Relaxed structures: amorphous Co64Nb16Ni12Mo8

A learned potential made each cell by melting and quenching, and DFT then relaxed it at 0 K.

A cell of the glass, with its volume free (64 Co, 8 Mo, 16 Nb and 12 Ni atoms), relaxed in r2SCAN:
100
Lattice="10.7309 0 0 0 10.7309 0 0 0 10.7309" pbc="T T T"
Co 2.881 5.654 -0.001
Co 2.116 7.876 0.186
Co 5.231 1.31 0.317
Ni 9.902 10.642 0.305
Co 6.985 6.558 0.38
Co 8.963 2.292 0.544
Co 10.214 4.221 0.645
Co 1.555 10.355 0.599
Co 5.061 5.337 0.814
Nb 4.016 9.694 0.772
Co 2.876 1.541 1.159
Co 1.974 3.664 1.248
Mo 10.598 8.404 1.229
Ni 7.48 4.406 1.369
Co 9.134 6.304 1.43
Co 7.944 8.63 1.466
Nb 1.084 5.997 1.739
Co 6.296 10.265 1.749
Co 7.048 1.946 1.847
Co 5.124 3.282 1.93
Ni 3.673 7.081 1.946
Co 5.84 7.818 1.978
Nb 0.321 1.944 2.213
Co 8.569 0.133 2.295
Co 4.651 1.11 2.561
Co 1.979 8.602 2.551
Co 3.368 4.82 2.706
Co 0.155 10.32 2.757
Co 2.437 0.064 2.916
Co 9.598 4.241 2.943
Co 5.579 5.381 3.105
Co 9.266 8.619 3.288
Co 4.535 9.477 3.304
Co 2.776 2.534 3.35
Co 7.126 3.598 3.558
Nb 7.819 6.373 3.65
Co 8.826 2.064 3.709
Co 10.358 6.584 3.714
Co 7.01 9.039 3.916
Co 2.233 6.756 3.986
Nb 6.508 0.787 4.173
Nb 1.253 4.461 4.252
Co 4.957 2.993 4.468
Nb 4.775 7.294 4.535
Co 0.552 8.711 4.54
Co 9.309 10.659 4.582
Co 3.807 0.666 4.681
Co 0.25 2.277 4.784
Ni 1.292 0.316 5.048
Ni 2.848 9.047 5.002
Co 3.805 4.88 5.231
Mo 6.492 5.097 5.547
Co 8.991 8.335 5.547
Nb 9.355 4.093 5.559
Co 2.788 2.574 5.742
Co 5.141 9.653 5.73
Co 7.19 2.655 5.766
Co 6.755 7.733 5.926
Mo 0.36 6.564 6.031
Co 8.623 6.224 6.331
Co 2.805 6.662 6.293
Co 9.124 1.622 6.385
Ni 5.237 1.286 6.492
Nb 7.428 10.378 6.547
Co 1.633 4.467 6.831
Nb 10.32 10.111 6.88
Nb 2.856 0.217 7.025
Ni 1.463 8.698 7.002
Co 5.105 6.398 7.203
Nb 5.204 3.561 7.299
Co 3.859 8.471 7.279
Mo 0.531 2.254 7.386
Ni 7.706 4.222 7.746
Ni 9.848 7.691 7.887
Co 6.033 8.618 7.93
Co 10.039 5.195 7.994
Ni 7.24 1.762 8.065
Ni 2.929 2.611 8.148
Co 3.468 5.133 8.259
Mo 7.437 6.751 8.352
Mo 1.684 6.856 8.58
Co 8.221 9.462 8.689
Co 1.075 0.149 8.762
Nb 5.331 0.083 8.769
Co 9.466 0.762 8.781
Co 9.351 3.037 8.961
Co 2.725 9.211 9.145
Nb 1.206 4.286 9.414
Co 5.939 5.049 9.361
Co 0.239 8.923 9.519
Ni 3.159 0.785 9.717
Nb 4.561 7.306 9.736
Co 8.508 5.06 9.946
Co 6.778 2.932 10.121
Co 10.612 6.434 10.14
Nb 3.969 3.323 10.241
Co 8.806 7.834 10.193
Mo 0.741 1.925 10.265
Co 6.449 8.822 10.319
Mo 7.509 0.388 10.421

A cell of the glass, with its volume free (64 Co, 8 Mo, 16 Nb and 12 Ni atoms), relaxed in r2SCAN:
100
Lattice="10.7295 0 0 0 10.7295 0 0 0 10.7295" pbc="T T T"
Co 1.541 0.131 0.163
Co 6.092 3.947 0.177
Ni 4.566 5.978 0.158
Co 5.998 8.051 0.343
Co 3.776 9.64 0.311
Co 5.35 1.467 0.482
Nb 3.612 3.455 0.519
Co 0.65 4.457 0.525
Co 7.692 9.624 0.942
Co 1.474 2.306 0.996
Co 10.169 9.594 1
Co 9.208 0.985 1.179
Co 7.081 6.081 1.374
Mo 0.427 7.089 1.43
Co 2.684 5.639 1.659
Ni 3.345 0.898 1.842
Co 4.087 7.72 1.754
Co 1.797 9.215 1.787
Co 5.442 10.109 1.761
Co 10.169 3.036 1.937
Co 9.372 5.461 2.044
Ni 7.028 1.052 2.121
Mo 7.606 3.522 2.087
Co 8.761 7.748 2.282
Ni 5.222 2.772 2.43
Nb 5.083 5.253 2.627
Nb 0.735 0.622 2.764
Co 2.759 3.192 2.913
Co 8.722 10.116 2.907
Mo 6.368 8.225 2.96
Nb 0.85 4.831 3.283
Ni 2.129 7.33 3.259
Co 10.677 8.732 3.332
Co 8.938 1.74 3.448
Nb 3.657 9.57 3.496
Ni 5.085 0.911 3.809
Nb 7.597 5.959 3.996
Co 9.153 4.02 4.064
Ni 3.191 5.202 4.244
Co 10.057 6.609 4.157
Co 2.714 1.329 4.263
Co 4.455 7.217 4.333
Ni 6.789 3.048 4.403
Co 7.329 0.384 4.456
Co 0.226 2.519 4.556
Co 8.24 8.534 4.599
Co 1.637 9.458 4.748
Co 4.384 3.067 4.794
Co 5.674 9.629 5.031
Nb 9.974 10.594 5.092
Co 5.56 5.118 5.201
Co 2.125 3.503 5.477
Mo 1.77 6.824 5.569
Co 10.297 8.248 5.778
Co 3.643 0.032 5.934
Co 1.317 0.944 6.011
Nb 8.595 2.139 6.012
Nb 10.376 4.686 6.121
Mo 6.056 7.593 6.132
Co 5.841 1.157 6.171
Ni 7.833 4.526 6.201
Co 3.604 8.491 6.336
Co 8.487 6.992 6.464
Co 3.942 5.941 6.6
Co 5.757 3.348 6.78
Nb 7.85 9.847 6.829
Nb 1.215 9.391 7.184
Nb 3.407 2.179 7.346
Co 0.543 2.626 7.321
Co 0.108 6.603 7.433
Co 2.034 4.677 7.483
Co 6.368 5.719 7.532
Co 5.34 9.942 7.488
Co 9.912 0.527 7.698
Co 7.45 1.247 8.142
Mo 2.289 7.125 8.236
Co 9.623 8.426 8.248
Co 9.097 3.126 8.267
Co 8.76 5.723 8.366
Ni 1.529 0.716 8.521
Co 7.231 8.017 8.527
Co 7.012 3.79 8.684
Mo 4.345 4.586 8.729
Nb 4.761 7.619 8.791
Co 3.233 9.729 8.763
Co 0.175 4.515 8.863
Co 5.413 2.123 9
Co 1.985 3.034 9.3
Co 8.788 10.233 9.577
Co 6.715 6.02 9.813
Ni 0.112 6.62 9.799
Co 0.618 9.065 9.791
Nb 6.202 10.271 9.762
Nb 10.439 1.845 9.896
Co 3.415 1.128 9.975
Co 2.333 5.415 10.009
Ni 7.673 1.999 10.402
Nb 8.82 4.506 10.587
Mo 8.729 7.611 10.553
Co 2.506 7.687 10.651

A cell of the glass, with its volume free (64 Co, 8 Mo, 16 Nb and 12 Ni atoms), relaxed in r2SCAN:
100
Lattice="10.712 0 0 0 10.712 0 0 0 10.712" pbc="T T T"
Co 4.27 6.13 0.007
Co 1.528 0.468 0.107
Co 9.91 0.612 0.092
Mo 4.092 10.592 0.09
Ni 7.189 0.802 0.248
Co 10.609 4.934 0.239
Nb 9.176 2.88 0.493
Co 2.662 8.39 0.477
Co 5.232 2.161 0.574
Co 2.236 5.747 0.927
Mo 6.185 4.9 0.978
Co 0.61 7.299 0.978
Nb 1.296 3.082 1.116
Co 3.796 3.972 1.121
Mo 8.943 7.256 1.134
Co 7.147 9.208 1.462
Mo 4.863 8.361 1.552
Ni 10.001 9.468 1.594
Co 7.194 2.789 1.86
Ni 8.468 4.994 1.967
Co 5.565 0.274 2.147
Co 3.016 1.496 2.071
Co 0.181 1.097 2.291
Nb 1.815 9.751 2.256
Nb 8.329 0.478 2.544
Co 6.871 6.913 2.505
Mo 0.208 5.196 2.744
Co 4.649 5.906 2.707
Co 2.323 7.095 2.831
Nb 5.073 2.649 3.093
Ni 9.408 3.162 3.066
Mo 2.673 4.517 3.245
Co 10.707 7.738 3.203
Co 8.5 8.625 3.406
Ni 6.748 4.578 3.609
Co 1.105 2.79 3.773
Co 4.083 8.189 3.778
Co 3.894 10.585 3.796
Co 6.286 9.089 3.858
Co 10.417 9.989 3.91
Ni 7.406 2.24 4.151
Nb 8.746 6.149 4.223
Co 1.672 0.545 4.404
Co 3.292 2.293 4.698
Co 5.935 0.491 4.802
Co 4.625 4.463 4.776
Co 0.987 6.261 4.835
Co 5.996 6.687 4.8
Nb 9.82 1.61 4.859
Nb 1.77 8.643 4.992
Co 8.219 10.335 5.182
Co 10.505 4.069 5.316
Nb 3.54 6.471 5.537
Co 9.895 8.334 5.531
Co 2.107 4.249 5.605
Co 8.245 3.856 5.697
Co 7.621 8.118 5.815
Co 4.575 9.23 5.785
Co 5.631 2.676 5.861
Co 10.631 10.445 6.284
Co 4.172 0.88 6.368
Co 7.599 1.568 6.474
Mo 1.401 1.986 6.51
Co 5.468 5.071 6.783
Co 7.585 5.819 6.758
Nb 10.052 6.135 6.76
Co 2.264 10.252 6.811
Ni 6.581 10.207 7.044
Co 9.859 2.326 7.23
Co 1.804 6.069 7.347
Nb 3.551 3.476 7.368
Nb 5.772 7.697 7.485
Co 3.11 8.096 7.465
Co 0.672 8.385 7.514
Ni 8.903 9.531 7.634
Co 6.824 3.464 7.722
Co 0.779 4.082 7.731
Co 4.387 10.018 8.111
Co 4.013 5.996 8.362
Ni 0.357 0.32 8.484
Co 2.701 1.098 8.492
Mo 9.051 4.172 8.473
Nb 5.51 1.476 8.733
Nb 8.405 7.388 8.719
Nb 8.484 1.034 8.782
Co 6.38 5.525 9.03
Co 2.315 9.576 9.13
Co 10.668 6.34 9.215
Co 2.131 7.069 9.438
Ni 0.415 2.52 9.482
Co 6.298 9.608 9.49
Co 4.76 3.952 9.571
Co 2.299 4.581 9.565
Co 4.422 8.164 9.613
Nb 0.052 8.941 9.944
Co 7.066 3.165 10.026
Ni 3.125 2.315 10.264
Co 8.447 9.428 10.297
Ni 8.285 5.401 10.377
Co 6.594 7.377 10.591

A cell of the glass, with its volume free (64 Co, 8 Mo, 16 Nb and 12 Ni atoms), relaxed in r2SCAN:
100
Lattice="10.7289 0 0 0 10.7289 0 0 0 10.7289" pbc="T T T"
Nb 2.143 4.806 0.008
Co 1.051 1.608 0.127
Co 10.337 8.017 0.249
Co 3.738 8.738 0.189
Mo 9.116 10.233 0.2
Co 10.378 3.772 0.368
Co 7.868 3.118 0.527
Co 5.898 7.345 0.604
Nb 8.527 5.755 0.729
Co 3.229 2.061 0.789
Co 5.865 5.009 0.815
Co 7.219 0.833 0.938
Ni 3.661 6.475 1.061
Co 4.857 0.115 1.19
Co 2.566 10.513 1.317
Co 9.729 1.658 1.375
Ni 5.688 2.631 1.704
Co 7.039 9.285 1.655
Co 0.177 5.77 1.768
Co 0.227 10.285 1.835
Co 3.826 4.008 2.014
Nb 1.682 8.056 1.983
Co 1.307 3.48 2.055
Co 9.524 3.752 2.507
Mo 9.424 8.064 2.478
Mo 4.688 8.64 2.598
Co 1.427 1.347 2.68
Co 7.13 4.504 2.684
Co 8.679 10.594 2.775
Co 7.075 7.178 2.935
Mo 4.949 5.979 3.045
Co 6.141 0.289 3.061
Mo 7.714 2.122 3.083
Nb 3.905 1.459 3.235
Mo 2.306 5.562 3.15
Co 8.988 5.732 3.421
Co 2.33 9.862 3.554
Ni 10.089 1.62 3.797
Co 5.39 3.569 4.033
Ni 0.385 6.827 4.006
Co 2.724 3.497 4.323
Nb 10.577 9.744 4.346
Co 2.91 7.621 4.437
Nb 7.156 9.287 4.484
Nb 0.22 3.761 4.65
Co 4.483 9.973 4.652
Co 6.921 5.646 4.932
Ni 5.293 7.526 4.978
Co 8.972 7.557 4.958
Mo 1.965 1.014 5.149
Co 8.107 3.514 5.101
Ni 8.487 0.667 5.282
Co 4.206 5.245 5.333
Nb 6.025 1.278 5.362
Co 9.504 5.502 5.674
Co 1.859 5.378 5.78
Co 2.455 9.383 5.92
Co 3.881 2.523 6.019
Co 10.567 1.345 6.088
Nb 0.749 7.596 6.299
Co 5.883 3.77 6.374
Co 7.27 7.669 6.447
Co 9.265 9.259 6.556
Co 3.446 7.062 6.735
Ni 1.608 2.993 6.778
Nb 4.997 9.147 6.979
Co 7.662 2.283 7.176
Ni 7.832 4.873 7.181
Co 5.646 6.103 7.152
Co 0.632 10.073 7.244
Co 7.16 10.374 7.195
Co 9.795 3.077 7.288
Co 2.896 0.623 7.375
Co 0.063 5.111 7.46
Nb 3.565 4.453 7.799
Co 9.276 0.605 7.855
Nb 5.176 1.3 7.954
Nb 8.959 6.873 8.224
Co 1.838 6.228 8.282
Co 0.813 1.259 8.515
Nb 2.65 8.874 8.496
Co 6.538 7.95 8.601
Co 0.2 8.228 8.693
Ni 8.553 9.316 8.805
Co 0.796 3.606 9.021
Nb 6.394 3.754 9.013
Co 2.859 2.405 9.096
Co 8.97 4.321 9.242
Co 7.482 1.111 9.317
Mo 4.421 6.67 9.335
Co 6.985 5.958 9.5
Co 9.566 2.075 9.671
Co 3.408 0.222 9.836
Ni 10.699 5.908 9.891
Nb 5.976 9.799 9.905
Ni 1.048 9.937 10.239
Co 5.379 1.7 10.298
Co 4.342 3.834 10.328
Ni 1.849 7.354 10.353
Co 7.977 8 10.665
